Relaxed surfaces of MoN (P63/mmc)

Miller indices refer to the conventional cell with roughly a = 2.8 Å, c = 11.4 Å. A slab's termination, or an adsorbate's site, needn't be the most stable one. Unless it was free, the lattice is the bulk crystal's, which may come from another functional.

A (10-10) slab (12 Mo and 12 N atoms), relaxed in RPBE:
24
Lattice="2.872 0 0 0 11.4517 0 0 0 21.2126" pbc="T T F"
N 0 7.189 7.423
N 0 9.988 7.423
Mo 1.436 8.589 8.098
Mo 1.436 2.863 8.215
Mo 1.436 5.836 8.232
Mo 1.436 11.341 8.232
N 0 1.422 8.789
N 0 4.304 8.789
N 1.436 7.232 9.827
N 1.436 9.945 9.827
Mo 0 2.863 10.539
Mo 0 0 10.606
Mo 0 5.726 10.606
Mo 0 8.589 10.674
N 1.436 1.506 11.386
N 1.436 4.219 11.386
N 0 7.148 12.423
N 0 10.029 12.423
Mo 1.436 0.11 12.981
Mo 1.436 5.616 12.981
Mo 1.436 8.589 12.998
Mo 1.436 2.863 13.115
N 0 1.463 13.79
N 0 4.262 13.79

A (10-10) slab with N added as an adsorbate (24 Mo and 25 N atoms), relaxed in RPBE with the first 28 atoms held:
49
Lattice="5.744 0 0 0 11.4517 0 0 0 21.2126" pbc="T T F"
N 0 7.189 6.173
N 2.872 7.189 6.173
N 0 9.988 6.173
N 2.872 9.988 6.173
Mo 1.436 8.589 6.848
Mo 4.308 8.589 6.848
Mo 1.436 2.863 6.965
Mo 4.308 2.863 6.965
Mo 1.436 5.836 6.982
Mo 4.308 5.836 6.982
Mo 1.436 11.341 6.982
Mo 4.308 11.341 6.982
N 0 1.422 7.539
N 2.872 1.422 7.539
N 0 4.304 7.539
N 2.872 4.304 7.539
N 1.436 7.232 8.577
N 4.308 7.232 8.577
N 1.436 9.945 8.577
N 4.308 9.945 8.577
Mo 0 2.863 9.289
Mo 2.872 2.863 9.289
Mo 0 0 9.356
Mo 2.872 0 9.356
Mo 0 5.726 9.356
Mo 2.872 5.726 9.356
Mo 0 8.589 9.424
Mo 2.872 8.589 9.424
N 1.437 1.495 10.119
N 4.307 1.492 10.137
N 1.433 4.192 10.13
N 4.309 4.236 10.131
N 2.886 7.151 11.04
N 5.73 7.164 11.027
N 0.023 9.977 11.232
N 2.853 9.951 11.185
Mo 1.478 0.08 11.729
Mo 4.259 0.067 11.728
Mo 4.341 5.57 11.74
Mo 1.439 2.856 11.818
Mo 4.306 8.534 11.761
Mo 4.314 2.824 11.913
Mo 1.439 8.511 11.867
Mo 1.394 5.736 12.139
N 5.733 1.433 12.514
N 2.885 1.454 12.539
N 2.88 4.272 12.534
N 5.733 4.233 12.566
N 1.419 7.113 13.313

A (10-10) slab with N added as an adsorbate (24 Mo and 25 N atoms), relaxed in RPBE with the first 28 atoms held:
49
Lattice="5.744 0 0 0 11.4517 0 0 0 21.2126" pbc="T T F"
N 0 7.189 6.173
N 2.872 7.189 6.173
N 0 9.988 6.173
N 2.872 9.988 6.173
Mo 1.436 8.589 6.848
Mo 4.308 8.589 6.848
Mo 1.436 2.863 6.965
Mo 4.308 2.863 6.965
Mo 1.436 5.836 6.982
Mo 4.308 5.836 6.982
Mo 1.436 11.341 6.982
Mo 4.308 11.341 6.982
N 0 1.422 7.539
N 2.872 1.422 7.539
N 0 4.304 7.539
N 2.872 4.304 7.539
N 1.436 7.232 8.577
N 4.308 7.232 8.577
N 1.436 9.945 8.577
N 4.308 9.945 8.577
Mo 0 2.863 9.289
Mo 2.872 2.863 9.289
Mo 0 0 9.356
Mo 2.872 0 9.356
Mo 0 5.726 9.356
Mo 2.872 5.726 9.356
Mo 0 8.589 9.424
Mo 2.872 8.589 9.424
N 1.436 1.507 10.134
N 4.309 1.501 10.139
N 1.436 4.227 10.129
N 4.308 4.233 10.133
N 2.9 7.191 11.196
N 5.717 7.193 11.19
N 2.896 10.006 11.16
N 5.718 10.001 11.155
Mo 1.423 0.092 11.747
Mo 4.318 0.155 11.705
Mo 4.312 5.601 11.692
Mo 1.432 5.658 11.738
Mo 1.437 2.875 11.846
Mo 1.436 8.607 11.761
Mo 4.308 2.877 11.871
Mo 4.308 8.62 12.046
N 0.008 1.465 12.533
N 2.868 1.462 12.525
N 0.006 4.281 12.525
N 2.868 4.276 12.523
N 4.309 8.719 13.743

A (10-10) slab (24 Mo and 24 N atoms), relaxed in RPBE with the first 28 atoms held:
48
Lattice="5.744 0 0 0 11.4517 0 0 0 21.2126" pbc="T T F"
N 0 7.189 6.173
N 2.872 7.189 6.173
N 0 9.988 6.173
N 2.872 9.988 6.173
Mo 1.436 8.589 6.848
Mo 4.308 8.589 6.848
Mo 1.436 2.863 6.965
Mo 4.308 2.863 6.965
Mo 1.436 5.836 6.982
Mo 4.308 5.836 6.982
Mo 1.436 11.341 6.982
Mo 4.308 11.341 6.982
N 0 1.422 7.539
N 2.872 1.422 7.539
N 0 4.304 7.539
N 2.872 4.304 7.539
N 1.436 7.232 8.577
N 4.308 7.232 8.577
N 1.436 9.945 8.577
N 4.308 9.945 8.577
Mo 0 2.863 9.289
Mo 2.872 2.863 9.289
Mo 0 0 9.356
Mo 2.872 0 9.356
Mo 0 5.726 9.356
Mo 2.872 5.726 9.356
Mo 0 8.589 9.424
Mo 2.872 8.589 9.424
N 1.437 1.505 10.141
N 4.307 1.505 10.141
N 1.434 4.224 10.139
N 4.31 4.222 10.139
N 0.001 7.181 11.128
N 2.873 10.004 11.113
N 2.872 7.135 11.198
N 0 10.052 11.175
Mo 1.371 5.623 11.744
Mo 4.375 5.625 11.742
Mo 1.436 8.598 11.75
Mo 4.31 8.597 11.75
Mo 1.516 0.108 11.751
Mo 4.229 0.108 11.753
Mo 1.435 2.867 11.869
Mo 4.309 2.868 11.87
N 0.001 1.457 12.522
N 2.872 4.277 12.521
N 2.873 1.484 12.573
N 5.743 4.251 12.568
